Relaxed crystal structures

Cu2NiSn (F-43m), relaxed in r2SCAN+rVV10:
{"group": "F-43m", "cell": {"a": 5.965}, "sites": [["Sn", "4a", 0, 0, 0], ["Cu", "4b", 0.5, 0.5, 0.5], ["Ni", "4c", 0.25, 0.25, 0.25], ["Cu", "4d", 0.75, 0.75, 0.75]]}

MgRhCuSn (F-43m), relaxed in r2SCAN+rVV10:
{"group": "F-43m", "cell": {"a": 6.285}, "sites": [["Sn", "4a", 0, 0, 0], ["Mg", "4b", 0.5, 0.5, 0.5], ["Rh", "4c", 0.25, 0.25, 0.25], ["Cu", "4d", 0.75, 0.75, 0.75]]}

Mg4Rh2ZnSn (P4/mmm), relaxed in r2SCAN+rVV10:
{"group": "P4/mmm", "cell": {"a": 3.992, "c": 8.334}, "sites": [["Sn", "1a", 0, 0, 0], ["Zn", "1d", 0.5, 0.5, 0.5], ["Rh", "1c", 0.5, 0.5, 0], ["Rh", "1b", 0, 0, 0.5], ["Mg", "4i", 0, 0.5, 0.2657]]}

Mg4Rh2ZnSn (P-4m2), relaxed in r2SCAN+rVV10:
{"group": "P-4m2", "cell": {"a": 4.513, "c": 6.45}, "sites": [["Sn", "1a", 0, 0, 0], ["Zn", "1c", 0.5, 0.5, 0.5], ["Mg", "1b", 0.5, 0.5, 0], ["Mg", "1d", 0, 0, 0.5], ["Rh", "2g", 0, 0.5, 0.2561], ["Mg", "2g", 0, 0.5, 0.725]]}

PtCuIn3Sn (R3m), relaxed in r2SCAN+rVV10:
{"group": "R3m", "cell": {"a": 4.475, "c": 21.879}, "sites": [["Pt", "3a", 0, 0, 0], ["Cu", "3a", 0, 0, 0.4973], ["In", "3a", 0, 0, 0.1272], ["In", "3a", 0, 0, 0.8725], ["Sn", "3a", 0, 0, 0.3746], ["In", "3a", 0, 0, 0.6205]]}

PtCuIn3Sn (Pmm2), relaxed in PBEsol:
{"group": "Pmm2", "cell": {"a": 4.477, "b": 4.497, "c": 6.3}, "sites": [["Pt", "1a", 0, 0, 0], ["Cu", "1d", 0.5, 0.5, 0.4956], ["Sn", "1b", 0, 0.5, 0.2516], ["In", "1b", 0, 0.5, 0.7447], ["In", "1c", 0.5, 0, 0.2545], ["In", "1c", 0.5, 0, 0.7419]]}

MgIrCuSn (F-43m), relaxed in r2SCAN+rVV10:
{"group": "F-43m", "cell": {"a": 6.304}, "sites": [["Sn", "4a", 0, 0, 0], ["Mg", "4b", 0.5, 0.5, 0.5], ["Ir", "4c", 0.25, 0.25, 0.25], ["Cu", "4d", 0.75, 0.75, 0.75]]}

Cu2PdSn (F-43m), relaxed in r2SCAN+rVV10:
{"group": "F-43m", "cell": {"a": 6.16}, "sites": [["Sn", "4a", 0, 0, 0], ["Cu", "4b", 0.5, 0.5, 0.5], ["Pd", "4c", 0.25, 0.25, 0.25], ["Cu", "4d", 0.75, 0.75, 0.75]]}

Pd2Cu2Zn3Sn (Fmmm), relaxed in PBEsol:
{"group": "Fmmm", "cell": {"a": 8.246, "b": 8.135, "c": 6.764}, "sites": [["Sn", "4a", 0, 0, 0], ["Zn", "4b", 0, 0, 0.5], ["Zn", "8e", 0.25, 0.25, 0], ["Pd", "8d", 0.25, 0, 0.25], ["Cu", "8c", 0, 0.25, 0.25]]}

Pd2Cu2Zn3Sn (R-3m), relaxed in PBEsol:
{"group": "R-3m", "cell": {"a": 4.27, "c": 21.568}, "sites": [["Sn", "3a", 0, 0, 0], ["Cu", "6c", 0, 0, 0.1261], ["Zn", "6c", 0, 0, 0.2412], ["Pd", "6c", 0, 0, 0.3814], ["Zn", "3b", 0, 0, 0.5]]}

Pd2Cu2Zn3Sn (R-3m), relaxed in r2SCAN+rVV10:
{"group": "R-3m", "cell": {"a": 4.273, "c": 21.58}, "sites": [["Sn", "3a", 0, 0, 0], ["Cu", "6c", 0, 0, 0.1264], ["Zn", "6c", 0, 0, 0.2412], ["Pd", "6c", 0, 0, 0.3815], ["Zn", "3b", 0, 0, 0.5]]}

Pd2Cu2Zn3Sn2 (R-3m), relaxed in PBEsol:
{"group": "R-3m", "cell": {"a": 4.244, "c": 27.447}, "sites": [["Zn", "6c", 0, 0, 0.1105], ["Cu", "6c", 0, 0, 0.2022], ["Sn", "6c", 0, 0, 0.3009], ["Pd", "6c", 0, 0, 0.406], ["Zn", "3b", 0, 0, 0.5]]}

Pd2Cu2Cd3Sn (R-3m), relaxed in r2SCAN+rVV10:
{"group": "R-3m", "cell": {"a": 4.507, "c": 22.242}, "sites": [["Sn", "3a", 0, 0, 0], ["Cu", "6c", 0, 0, 0.1214], ["Cd", "6c", 0, 0, 0.2427], ["Pd", "6c", 0, 0, 0.3729], ["Cd", "3b", 0, 0, 0.5]]}
